Relaxed structures from a DFT study of a Si dangling bond (backed by two Ge and one Si) near the interface of HfO2/SiO2 on Si0.75Ge0.25(001) strained to Si

They can include metastable forms and reference structures, such as a clean host or a free molecule. Learned potentials proposed many of the starting structures, and made any amorphous part.

A reaction's end (Ge22H4Hf33O130Si100), relaxed in r2SCAN:
289
Lattice="10.8885 0 0 0 10.8885 0 1.0626 -0.3853 38.1647" pbc="T T T"
O 2.853 2.748 0.051
Si 9.211 3.651 0.143
O 8.329 8.111 0.076
Si 4.054 3.848 0.231
Si 9.486 9.249 0.247
Si 1.592 1.748 0.348
Si 1.985 7.076 0.343
Si 4.069 9.381 0.282
Si 7.225 6.96 0.439
Si 7.592 1.9 0.479
Ge 2.831 0.054 1.547
Si 8.513 0.075 1.611
Si 5.702 2.773 1.596
Si 3.062 5.492 1.639
Si 0.242 8.137 1.555
Ge 5.598 8.183 1.63
Ge 10.874 2.808 1.661
Ge 8.354 5.304 1.662
Si 4.307 1.383 2.924
Ge 1.52 4.183 2.958
Si 9.779 6.752 2.952
Si 1.528 9.535 2.991
Ge 7.031 9.626 2.955
Si 9.787 1.316 3.131
Si 6.926 4.108 3.108
Si 4.333 6.806 3.101
Ge 2.919 2.734 4.33
Ge 8.396 8.152 4.332
Si 5.619 0.047 4.362
Si 8.348 2.715 4.392
Si 0.201 5.496 4.42
Si 2.914 8.197 4.37
Si 0.249 -0.026 4.46
Si 5.651 5.471 4.498
Si 6.984 1.376 5.735
Si 1.561 6.847 5.744
Si 1.587 1.372 5.794
Si 4.248 4.106 5.761
Si 9.729 4.09 5.763
Si 7.033 6.832 5.814
Si 9.738 9.52 5.755
Si 4.29 9.552 5.759
Ge 8.354 0.004 7.121
Si 0.204 2.735 7.149
Ge 5.607 2.72 7.123
Ge 2.902 5.478 7.149
Si 2.965 0.045 7.154
Si 8.406 5.472 7.155
Ge 11.064 8.148 7.154
Si 5.655 8.197 7.159
Si 9.733 1.37 8.514
Si 1.537 4.107 8.539
Ge 6.992 4.121 8.524
Si 4.311 6.82 8.533
Ge 1.566 9.568 8.527
Si 4.292 1.375 8.573
Si 9.719 6.8 8.585
Si 7.007 9.54 8.552
Si 5.687 0.031 9.924
Si 11.034 0.003 9.899
Ge 8.352 2.701 9.936
Si 2.944 2.794 9.89
Si 11.09 5.45 9.94
Si 5.628 5.47 9.933
Ge 2.956 8.175 9.944
Si 8.357 8.185 9.932
Si 1.549 1.396 11.123
Si 4.304 4.115 11.348
Si 9.695 4.114 11.275
Si 1.556 6.808 11.319
Si 6.98 6.831 11.278
Si 9.692 9.545 11.344
Si 4.367 9.563 11.278
Si 6.997 1.345 11.389
Ge 2.952 0.106 12.502
Ge 11.051 2.659 12.538
Si 2.971 5.533 12.697
Ge 8.328 5.476 12.686
Ge 5.676 8.19 12.741
Si 11.09 8.181 12.676
Si 8.332 -0.023 12.791
Si 5.655 2.732 12.755
Ge 1.557 4.071 13.882
Si 1.639 9.596 13.873
Si 4.282 1.33 14.071
Si 9.763 1.319 14.062
Si 9.738 6.848 14.075
Si 6.979 4.102 14.155
Si 4.231 6.908 14.182
Ge 7.029 9.523 14.344
Si 2.635 2.5 15.227
Si 10.912 5.21 15.229
Si 0.541 0.177 15.297
Si 8.706 2.97 15.317
Si 3.252 8.767 15.349
Si 5.836 5.756 15.444
Si 5.047 10.416 15.396
Si 8.246 7.832 15.623
O 1.565 1.374 15.75
O 9.811 4.101 15.808
O 7.057 6.749 15.894
H 0.789 5.819 16.339
O 3.067 3.3 16.577
O 8.168 2.197 16.66
O 11.18 10.246 16.708
H 5.283 -0.041 16.806
O 2.467 8.645 16.825
O 5.119 5.399 16.871
O 8.89 8.07 17.127
Si 1.267 9.359 17.674
Si 2.594 3.376 18.117
O 6.471 3.541 18.075
Si 7.859 2.711 18.159
O 1.068 3.967 18.238
O 10.029 5.904 18.172
Si 5.311 4.648 18.275
Si 9.782 7.495 18.359
O 11.212 8.249 18.385
O 2.685 1.899 18.749
O 9.225 3.459 18.663
O 3.824 4.217 18.797
Si 10.502 4.481 18.805
O 1.953 10.258 18.838
O 7.464 1.487 19.119
O 5.941 5.575 19.454
Si 2.061 0.751 19.675
O 9.004 7.733 19.799
O 0.559 1.274 20.047
O 6.666 10.066 20.146
Si 7.532 0.542 20.411
O 10.728 4.723 20.382
O 9.124 0.245 20.62
O 2.919 0.564 21.032
Si 6.381 5.179 20.961
Si 10.391 1.025 21.216
O 7.827 4.527 21.246
Si 9.194 7.981 21.39
Hf 5.998 8.787 21.463
O 5.282 4.145 21.599
O 6.374 6.648 21.678
O 7.065 1.212 21.801
O 3.249 5.748 21.83
O 10.357 8.947 21.766
Hf 9.716 4.457 21.982
O 10.03 2.407 22.067
O 4.149 8.222 22.066
O 9.322 6.571 22.248
O 7.848 8.556 22.218
O 2.844 3.134 22.328
O 1.547 7.688 22.318
Si 3.886 4.354 22.352
O 11.058 0.276 22.495
Si 3.01 7.173 22.539
O 5.4 10.26 22.735
Hf 3.136 1.024 22.936
O 11.287 4.806 23.311
Hf 0.692 9.226 23.289
Hf 7.576 6.62 23.491
O 2.585 9.947 23.454
Hf 6.575 0.84 23.686
O 4.894 1.94 23.739
O 1.59 1.806 23.902
O 3.839 4.584 24.014
O 6.465 4.992 23.99
Hf 10.433 1.534 24.111
O 8.855 4.852 24.118
O 8.405 1.97 24.168
O 3.339 7.19 24.216
O 5.876 7.597 24.214
Hf 1.842 3.82 24.334
Hf 4.439 9.179 24.283
O 11.456 7.819 24.827
Hf 10.424 6.021 24.894
O 10.631 10.595 24.892
O 8.721 7.438 24.952
O 6.217 10.136 25.053
O 3.712 0.324 25.228
Hf 7.501 3.593 25.176
Hf 5.035 5.909 25.15
O 10.993 3.063 25.421
O 1.372 5.469 25.633
O 6.575 1.66 25.703
Hf 4.535 2.185 25.872
O 2.712 3.002 26.065
O 5.583 3.998 26.103
Hf 2.15 7.306 26.171
O 3.71 8.76 26.192
O 6.691 6.265 26.498
O 3.753 6.01 26.676
O 8.603 9.754 26.685
O 9.781 5.984 26.774
Hf 6.82 -0.254 26.912
Hf 8.294 7.572 26.944
Hf 10.521 10.415 26.943
O 1.454 0.765 27.014
O 1.276 9.109 27.033
O 7.99 3.748 27.072
Hf 3.021 10.464 27.064
O 9.919 1.443 27.194
Hf 0.934 2.705 27.313
O 4.688 0.884 27.515
O 6.492 8.814 27.73
Hf 6.504 4.906 28.058
O 1.933 6.889 28.236
O 9.969 7.925 28.191
O 7.258 1.122 28.352
O 10.382 3.904 28.371
Hf 8.87 2.483 28.538
O 2.231 3.782 28.484
O 4.895 3.671 28.632
Hf 3.376 5.46 28.652
O 8.018 6.158 28.722
Hf 9.948 5.841 28.913
O 5.214 6.389 29.02
O 2.772 9.703 29.033
O 10.614 10.319 29.03
Hf 0.83 8.501 29.132
Hf 5.59 1.871 29.362
O 0.91 1.856 29.504
O 7.294 3.457 29.566
Hf 5.764 8.326 29.558
O 5.401 10.475 29.833
O 3.714 1.496 30.044
O 11.058 6.926 30.288
O 9.272 1.867 30.432
Hf 2.34 2.951 30.357
O 2.888 5.106 30.545
O 7.375 8.21 30.549
Hf 10.883 0.478 30.739
Hf 3.595 10.363 30.684
O 9.53 4.645 30.935
O 0.911 9.344 31.044
O 4.403 8.464 31.075
O 5.84 2.481 31.394
Hf 7.917 3.236 31.555
O 1.931 0.845 31.748
O 1.046 3.673 31.826
Si 7.699 8.395 32.121
O 3.499 3.366 32.219
Si 10.564 4.478 32.159
O 7.028 4.918 32.21
Hf 11.149 7.844 32.271
O 9.871 0.064 32.429
O 2.378 7.193 32.404
O 9.162 7.828 32.383
O 7.454 9.933 32.526
Hf 2.507 5.159 32.597
Si 4.823 2.577 32.672
O 7.804 1.692 32.769
O 11.237 5.799 32.803
O 6.486 7.57 32.928
O 3.173 9.822 32.863
O 4.24 1.091 33.017
Si 8.409 0.243 33.097
Si 2.72 0.467 33.147
O 4.694 5.944 33.13
Hf 4.023 7.951 33.101
Si 6.348 5.917 33.244
O 9.754 3.596 33.281
O 5.426 3.296 34.002
O 11.205 8.691 34.099
O 1.889 0.771 34.454
O 2.442 5.135 34.587
O 7.173 5.788 34.649
O 8.301 0.104 34.722
Si 9.972 3.431 34.964
O 3.286 7.625 34.978
O 11.503 2.87 35.219
O 8.678 2.594 35.395
O 9.704 4.994 35.428
O 9.184 7.487 35.384
O 3.467 2.525 35.458
Si 5.094 2.775 35.539
Si 10.655 8.175 35.496
Si 1.944 1.93 35.606
Si 8.43 6.057 35.637
Si 2.468 6.379 35.585
Si 7.786 1.263 35.738
O 6.163 1.534 35.658
H 11.072 5.941 35.704
O 11.644 6.763 35.739
O 5.427 3.785 36.771
O 10.908 9.114 36.782
O 1.892 1.19 37.035
O 2.714 5.909 37.093
O 7.837 5.981 37.124
O 8.136 0.806 37.224
H 5.769 9.562 37.227
O 4.024 7.884 37.957

A reaction's end (Ge22H4Hf33O130Si100), relaxed in r2SCAN:
289
Lattice="10.8885 0 0 0 10.8885 0 1.0626 -0.3853 38.1647" pbc="T T T"
O 2.843 2.768 0.081
O 8.312 8.138 0.13
Si 4.049 3.865 0.225
Si 9.477 9.273 0.203
Si 1.594 1.751 0.33
Si 1.999 7.061 0.295
Si 4.071 9.392 0.283
Si 7.206 6.983 0.404
Si 7.502 1.804 0.489
Si 9.142 3.574 0.488
Ge 2.827 0.059 1.543
Si 0.244 8.14 1.501
Si 8.515 0.054 1.637
Si 5.677 2.777 1.61
Si 3.07 5.509 1.64
Ge 5.589 8.182 1.633
Ge 8.303 5.392 1.736
Ge 0.067 2.757 1.766
Si 4.294 1.378 2.939
Ge 1.557 4.214 2.998
Si 9.808 6.793 2.964
Si 1.519 9.524 2.971
Ge 7.02 9.617 2.971
Si 6.915 4.094 3.136
Si 4.335 6.809 3.112
Si 9.766 1.296 3.176
Ge 8.402 8.163 4.349
Si 5.613 0.044 4.375
Ge 2.931 2.739 4.359
Si 8.345 2.716 4.429
Si 0.201 5.51 4.436
Si 2.911 8.202 4.371
Si 0.257 -0.043 4.471
Si 5.65 5.475 4.516
Si 1.587 1.37 5.804
Si 6.975 1.37 5.756
Si 4.257 4.108 5.786
Si 9.733 4.099 5.781
Si 7.04 6.833 5.825
Si 1.565 6.856 5.758
Si 9.74 9.522 5.776
Si 4.284 9.551 5.769
Ge 8.354 0.006 7.139
Ge 5.61 2.72 7.147
Si 2.965 0.045 7.167
Si 0.208 2.735 7.16
Ge 2.904 5.484 7.163
Si 8.408 5.475 7.172
Si 5.655 8.197 7.167
Ge 11.068 8.15 7.173
Si 9.735 1.373 8.528
Ge 6.997 4.123 8.543
Si 4.314 6.822 8.547
Ge 1.568 9.57 8.544
Si 4.291 1.373 8.588
Si 1.541 4.107 8.55
Si 9.722 6.801 8.602
Si 7.006 9.538 8.564
Si 5.688 0.03 9.936
Si 11.034 0.004 9.914
Si 2.945 2.795 9.904
Si 5.629 5.471 9.947
Si 8.358 8.185 9.946
Ge 8.356 2.702 9.952
Si 11.092 5.449 9.952
Ge 2.959 8.177 9.958
Si 1.55 1.398 11.137
Si 9.699 4.114 11.289
Si 1.558 6.807 11.33
Si 6.982 6.831 11.293
Si 4.37 9.563 11.292
Si 6.998 1.344 11.399
Si 4.306 4.115 11.361
Si 9.692 9.545 11.356
Ge 2.954 0.107 12.513
Ge 11.052 2.659 12.552
Si 2.972 5.533 12.708
Ge 8.329 5.475 12.699
Si 11.092 8.18 12.686
Si 8.332 -0.024 12.803
Si 5.657 2.731 12.766
Ge 5.677 8.191 12.754
Ge 1.559 4.071 13.893
Si 1.641 9.595 13.881
Si 4.283 1.33 14.082
Si 9.764 1.318 14.072
Si 9.739 6.848 14.084
Si 6.979 4.101 14.167
Si 4.231 6.909 14.192
Ge 7.03 9.522 14.356
Si 2.636 2.5 15.238
Si 10.913 5.21 15.241
Si 0.54 0.173 15.306
Si 8.706 2.966 15.329
Si 3.252 8.767 15.36
Si 5.048 10.416 15.408
Si 5.833 5.755 15.455
Si 8.247 7.83 15.633
O 1.564 1.372 15.75
O 9.811 4.099 15.808
O 7.057 6.747 15.894
H 0.793 5.82 16.347
O 3.063 3.3 16.585
O 8.168 2.19 16.666
O 11.18 10.24 16.712
H 5.287 -0.039 16.815
O 2.465 8.643 16.829
O 5.109 5.405 16.875
O 8.893 8.07 17.13
Si 1.267 9.357 17.685
Si 2.589 3.374 18.129
O 6.469 3.545 18.055
Si 7.853 2.711 18.166
O 1.064 3.967 18.238
O 10.027 5.901 18.167
Si 5.309 4.649 18.281
Si 9.78 7.491 18.368
O 11.212 8.244 18.387
O 9.222 3.459 18.659
O 2.68 1.896 18.752
O 3.822 4.216 18.8
Si 10.498 4.481 18.814
O 1.954 10.259 18.84
O 7.446 1.493 19.123
O 5.944 5.574 19.451
Si 2.059 0.75 19.688
O 8.997 7.731 19.797
O 11.445 1.27 20.051
O 6.659 10.065 20.143
Si 7.524 0.541 20.414
O 10.725 4.726 20.385
O 9.119 0.249 20.604
O 2.919 0.56 21.038
Si 6.382 5.182 20.964
Si 10.382 1.025 21.218
O 7.826 4.524 21.236
Si 9.191 7.984 21.391
Hf 5.993 8.793 21.473
O 5.279 4.149 21.593
O 6.379 6.654 21.671
O 10.361 8.946 21.749
O 7.065 1.208 21.804
O 3.245 5.748 21.823
Hf 9.711 4.456 21.991
O 4.142 8.221 22.043
O 10.023 2.409 22.062
O 9.316 6.573 22.243
O 7.85 8.565 22.218
O 2.847 3.131 22.324
Si 3.883 4.355 22.35
O 1.543 7.687 22.312
O 11.038 0.272 22.498
Si 3.007 7.175 22.53
O 5.386 10.269 22.736
Hf 3.142 1.023 22.947
O 11.286 4.805 23.306
Hf 0.687 9.225 23.287
Hf 7.575 6.628 23.495
O 2.579 9.945 23.451
Hf 6.572 0.841 23.693
O 4.896 1.948 23.743
O 1.585 1.804 23.894
O 3.834 4.59 24.008
O 6.464 4.998 23.978
Hf 10.429 1.53 24.119
O 8.853 4.854 24.111
O 8.402 1.971 24.165
O 3.34 7.196 24.206
O 5.873 7.606 24.201
Hf 1.84 3.818 24.332
Hf 4.432 9.184 24.286
O 11.456 7.818 24.821
Hf 10.423 6.022 24.893
O 8.724 7.443 24.948
O 10.63 10.591 24.894
Hf 5.032 5.912 25.143
O 6.214 10.137 25.05
O 3.71 0.326 25.217
Hf 7.496 3.596 25.171
O 10.993 3.063 25.417
O 1.373 5.469 25.626
O 6.574 1.661 25.705
Hf 4.535 2.188 25.88
O 2.71 3 26.058
O 5.581 4.001 26.089
Hf 2.15 7.306 26.169
O 3.709 8.761 26.189
O 6.693 6.26 26.482
O 3.753 6.012 26.667
O 8.597 9.758 26.681
O 9.783 5.983 26.768
Hf 6.812 -0.257 26.915
Hf 8.292 7.575 26.943
Hf 10.515 10.408 26.948
O 1.449 0.764 27.008
O 1.274 9.108 27.028
O 7.99 3.745 27.064
Hf 3.013 10.462 27.063
O 9.918 1.441 27.19
Hf 0.932 2.704 27.315
O 4.685 0.878 27.511
O 6.488 8.804 27.715
Hf 6.503 4.903 28.05
O 1.937 6.891 28.229
O 9.966 7.933 28.18
O 7.26 1.121 28.349
O 10.383 3.901 28.36
Hf 8.87 2.483 28.535
O 2.234 3.778 28.477
O 4.898 3.656 28.611
Hf 3.372 5.459 28.651
O 8.016 6.16 28.706
Hf 9.948 5.842 28.909
O 5.217 6.376 29.005
O 2.764 9.708 29.025
O 10.613 10.322 29.032
Hf 0.826 8.499 29.136
Hf 5.591 1.868 29.361
O 0.917 1.855 29.505
Hf 5.758 8.315 29.546
O 7.292 3.457 29.56
O 5.403 10.472 29.817
O 3.722 1.494 30.053
O 11.061 6.924 30.272
O 9.27 1.868 30.43
Hf 2.349 2.956 30.358
O 2.897 5.1 30.538
O 7.374 8.191 30.524
Hf 10.892 0.477 30.742
Hf 3.6 10.349 30.677
O 9.529 4.654 30.892
O 4.395 8.457 31.046
O 0.911 9.349 31.045
O 5.843 2.492 31.395
Hf 7.921 3.231 31.551
O 1.939 0.844 31.758
O 1.046 3.675 31.809
Si 10.567 4.491 32.111
Si 7.702 8.391 32.094
O 3.493 3.367 32.228
O 7.064 4.916 32.226
Hf 11.155 7.856 32.299
O 9.872 0.08 32.434
O 2.383 7.199 32.416
O 9.162 7.83 32.361
O 7.453 9.939 32.466
Hf 2.504 5.171 32.616
Si 4.824 2.588 32.67
O 7.797 1.693 32.785
O 11.224 5.8 32.779
O 6.49 7.578 32.909
O 3.203 9.824 32.857
O 4.254 1.104 33.04
Si 8.399 0.233 33.077
Si 2.74 0.463 33.146
O 4.714 5.929 33.094
Hf 4.044 7.938 33.117
O 9.744 3.573 33.209
Si 6.364 5.924 33.242
O 5.433 3.308 34.002
O 11.188 8.71 34.089
O 1.916 0.769 34.464
O 2.428 5.176 34.578
O 8.252 0.05 34.701
O 7.175 5.825 34.655
Si 9.967 3.421 34.871
O 3.405 7.59 34.973
O 11.495 2.873 35.207
O 8.775 2.493 35.411
O 9.627 4.901 35.413
O 9.249 7.457 35.395
O 3.477 2.533 35.48
Si 5.104 2.787 35.53
Si 10.748 8.125 35.52
Si 1.945 1.952 35.583
Si 8.479 6.047 35.612
Si 2.428 6.428 35.599
Si 7.793 1.225 35.71
O 6.181 1.552 35.663
O 11.809 6.959 35.88
O 5.44 3.781 36.781
O 10.809 9.2 36.769
O 1.85 1.264 37.047
O 2.838 5.856 37.068
O 7.867 5.972 37.114
O 8.116 0.761 37.214
H 5.79 9.578 37.243
H 10.703 3.627 37.335
O 4.019 7.909 37.971

A reaction's end (Ge22H4Hf33O130Si100), relaxed in r2SCAN:
289
Lattice="10.8885 0 0 0 10.8885 0 1.0626 -0.3853 38.1647" pbc="T T T"
O 2.849 2.759 0.052
Si 9.201 3.633 0.126
O 8.315 8.136 0.103
Si 4.055 3.853 0.247
Si 9.455 9.294 0.224
Si 4.073 9.388 0.296
Si 1.601 1.747 0.368
Si 7.223 6.97 0.428
Si 1.994 7.076 0.364
Si 7.579 1.886 0.484
Si 0.227 8.157 1.524
Ge 2.839 0.059 1.564
Si 8.501 0.081 1.636
Si 5.701 2.774 1.604
Ge 8.356 5.306 1.639
Ge 5.597 8.18 1.638
Ge 10.866 2.807 1.658
Si 3.067 5.494 1.66
Si 4.308 1.39 2.938
Si 9.779 6.761 2.931
Ge 1.513 4.183 2.961
Si 1.519 9.532 2.985
Ge 7.021 9.627 2.968
Si 9.785 1.322 3.141
Si 6.935 4.115 3.102
Si 4.336 6.81 3.116
Ge 2.914 2.739 4.338
Ge 8.396 8.151 4.329
Si 5.615 0.05 4.374
Si 8.348 2.723 4.397
Si 0.195 5.507 4.412
Si 2.909 8.201 4.372
Si 0.25 -0.025 4.46
Si 5.659 5.472 4.501
Si 6.985 1.38 5.739
Si 1.558 6.848 5.743
Si 1.586 1.373 5.799
Si 4.251 4.109 5.763
Si 9.729 4.099 5.764
Si 7.037 6.835 5.817
Si 9.737 9.52 5.753
Si 4.285 9.555 5.764
Ge 8.355 0.005 7.121
Si 0.204 2.739 7.149
Ge 5.607 2.722 7.126
Ge 2.903 5.482 7.148
Si 2.963 0.048 7.16
Si 8.408 5.476 7.16
Si 5.655 8.199 7.159
Ge 11.064 8.15 7.154
Si 9.734 1.373 8.514
Si 1.54 4.109 8.539
Ge 6.993 4.124 8.527
Si 4.311 6.822 8.534
Ge 1.564 9.568 8.53
Si 4.293 1.377 8.577
Si 9.721 6.803 8.589
Si 7.007 9.543 8.552
Si 5.689 0.033 9.926
Si 11.034 0.005 9.901
Ge 8.352 2.702 9.937
Si 2.945 2.797 9.892
Si 5.628 5.472 9.934
Si 11.093 5.452 9.941
Ge 2.957 8.177 9.946
Si 8.358 8.188 9.934
Si 1.55 1.398 11.125
Si 4.306 4.117 11.349
Si 9.698 4.115 11.275
Si 1.558 6.809 11.321
Si 6.981 6.833 11.279
Si 9.693 9.547 11.346
Si 4.368 9.564 11.279
Si 6.999 1.346 11.39
Ge 2.954 0.108 12.503
Ge 11.053 2.661 12.539
Si 2.973 5.534 12.699
Ge 8.331 5.478 12.685
Ge 5.677 8.191 12.742
Si 11.092 8.183 12.677
Si 8.334 -0.021 12.794
Si 5.657 2.733 12.756
Ge 1.558 4.072 13.883
Si 1.642 9.597 13.875
Si 4.284 1.331 14.071
Si 9.766 1.321 14.064
Si 9.739 6.85 14.075
Si 6.982 4.104 14.154
Si 4.233 6.909 14.184
Ge 7.03 9.524 14.345
Si 2.637 2.501 15.227
Si 10.914 5.212 15.23
Si 0.544 0.179 15.299
Si 8.709 2.973 15.316
Si 5.84 5.757 15.443
Si 3.255 8.767 15.35
Si 5.049 10.417 15.398
Si 8.247 7.833 15.622
O 1.567 1.376 15.755
O 9.813 4.104 15.813
O 7.059 6.749 15.899
H 0.79 5.823 16.339
O 3.071 3.3 16.578
O 8.167 2.202 16.66
O 11.182 10.247 16.711
H 5.282 -0.04 16.808
O 2.47 8.646 16.828
O 5.124 5.396 16.87
O 8.892 8.071 17.128
Si 1.269 9.359 17.673
Si 2.597 3.377 18.116
O 6.47 3.537 18.088
Si 7.861 2.711 18.159
O 1.07 3.967 18.238
O 10.031 5.905 18.175
Si 5.312 4.648 18.276
Si 9.784 7.496 18.358
O 11.215 8.25 18.387
O 9.226 3.459 18.667
O 2.688 1.901 18.75
O 3.824 4.219 18.799
Si 10.505 4.481 18.803
O 1.954 10.258 18.841
O 7.474 1.483 19.117
O 5.941 5.578 19.454
Si 2.062 0.752 19.673
O 9.006 7.733 19.8
O 0.561 1.276 20.047
O 6.671 10.065 20.147
Si 7.536 0.542 20.41
O 10.732 4.72 20.382
O 9.126 0.242 20.627
O 2.919 0.566 21.033
Si 6.381 5.179 20.96
Si 10.395 1.026 21.216
O 7.828 4.53 21.249
Si 9.196 7.981 21.39
Hf 6.001 8.785 21.46
O 5.282 4.145 21.598
O 6.373 6.647 21.679
O 7.066 1.214 21.799
O 3.25 5.75 21.829
O 10.356 8.95 21.768
Hf 9.719 4.457 21.979
O 10.032 2.406 22.069
O 4.151 8.223 22.066
O 9.327 6.571 22.249
O 7.85 8.553 22.219
O 2.843 3.136 22.329
Si 3.886 4.355 22.349
O 1.548 7.691 22.317
O 11.065 0.279 22.496
Si 3.011 7.175 22.536
O 5.404 10.258 22.734
Hf 3.135 1.025 22.934
O 11.289 4.804 23.313
Hf 0.693 9.229 23.288
Hf 7.58 6.618 23.488
O 2.588 9.948 23.456
Hf 6.575 0.84 23.683
O 4.893 1.938 23.739
O 1.593 1.809 23.908
O 3.841 4.586 24.011
O 6.468 4.989 23.988
Hf 10.435 1.535 24.11
O 8.856 4.85 24.12
O 8.407 1.968 24.171
O 3.34 7.193 24.214
O 5.88 7.594 24.214
Hf 1.845 3.822 24.334
Hf 4.442 9.179 24.281
O 11.454 7.819 24.825
Hf 10.422 6.018 24.897
O 10.632 10.597 24.894
O 8.721 7.434 24.954
Hf 5.042 5.907 25.143
O 6.221 10.135 25.05
O 3.714 0.322 25.231
Hf 7.503 3.591 25.178
O 10.994 3.065 25.423
O 1.373 5.471 25.633
O 6.575 1.658 25.704
Hf 4.536 2.182 25.874
O 2.713 3.007 26.071
O 5.585 3.996 26.104
Hf 2.147 7.314 26.161
O 3.712 8.759 26.192
O 6.694 6.258 26.5
O 3.751 6.006 26.662
O 8.607 9.752 26.688
O 9.783 5.979 26.777
Hf 6.825 -0.254 26.908
Hf 8.297 7.567 26.946
Hf 10.525 10.414 26.946
O 1.457 0.766 27.017
O 1.276 9.109 27.032
O 7.992 3.74 27.075
Hf 3.023 10.462 27.066
O 9.925 1.443 27.2
Hf 0.931 2.704 27.311
O 4.688 0.885 27.519
O 6.49 8.812 27.719
Hf 6.512 4.898 28.061
O 1.942 6.89 28.227
O 9.968 7.919 28.196
O 7.261 1.119 28.355
O 10.385 3.899 28.379
Hf 8.873 2.479 28.547
O 2.228 3.781 28.495
O 4.897 3.667 28.637
Hf 3.382 5.458 28.61
O 8.018 6.152 28.726
Hf 9.95 5.838 28.925
O 5.207 6.382 29.006
O 2.767 9.702 29.034
O 10.614 10.313 29.034
Hf 0.828 8.492 29.142
Hf 5.598 1.866 29.37
O 0.917 1.844 29.513
Hf 5.752 8.323 29.541
O 7.3 3.453 29.576
O 5.399 10.472 29.83
O 3.721 1.49 30.054
O 11.068 6.916 30.285
O 9.279 1.863 30.438
Hf 2.342 2.933 30.352
O 2.887 5.148 30.53
O 7.357 8.189 30.533
Hf 10.88 0.461 30.749
Hf 3.593 10.356 30.683
O 9.541 4.644 30.95
O 4.393 8.458 31.058
O 0.906 9.339 31.054
O 5.848 2.476 31.401
Hf 7.933 3.227 31.571
O 1.933 0.843 31.757
O 1.08 3.696 31.814
Si 7.676 8.373 32.106
O 3.517 3.397 32.215
Si 10.588 4.481 32.167
O 7.024 4.902 32.228
Hf 11.125 7.863 32.316
O 9.849 0.032 32.418
O 2.394 7.234 32.434
O 9.133 7.793 32.366
Hf 2.553 5.226 32.492
O 7.428 9.914 32.499
Si 4.833 2.596 32.678
O 7.81 1.675 32.774
O 11.279 5.803 32.794
O 6.438 7.556 32.9
O 3.206 9.836 32.871
O 4.236 1.121 33.04
Si 8.389 0.212 33.095
O 4.661 5.914 33.111
Hf 4.073 7.974 33.108
Si 2.729 0.475 33.153
O 9.805 3.567 33.278
Si 6.331 5.898 33.258
O 5.436 3.315 34.01
O 11.149 8.734 34.088
O 1.886 0.779 34.457
O 8.256 0.036 34.712
O 2.368 5.185 34.67
O 7.146 5.831 34.66
Si 9.99 3.44 34.98
H 1.775 4.49 35.025
O 3.405 7.583 34.964
O 11.613 2.985 35.215
O 8.786 2.47 35.375
O 9.613 4.947 35.404
O 9.209 7.486 35.377
O 3.485 2.542 35.459
Si 5.125 2.78 35.549
Si 10.69 8.178 35.533
O 6.193 1.543 35.647
Si 1.978 1.916 35.624
Si 8.447 6.073 35.633
Si 7.809 1.212 35.74
Si 2.408 6.546 35.693
O 11.774 7.01 35.868
O 5.445 3.782 36.785
O 10.777 9.238 36.773
O 1.913 1.175 37.041
O 2.796 5.892 37.104
O 7.828 6.009 37.117
O 8.121 0.77 37.236
H 5.769 9.569 37.238
O 4.013 7.904 37.976
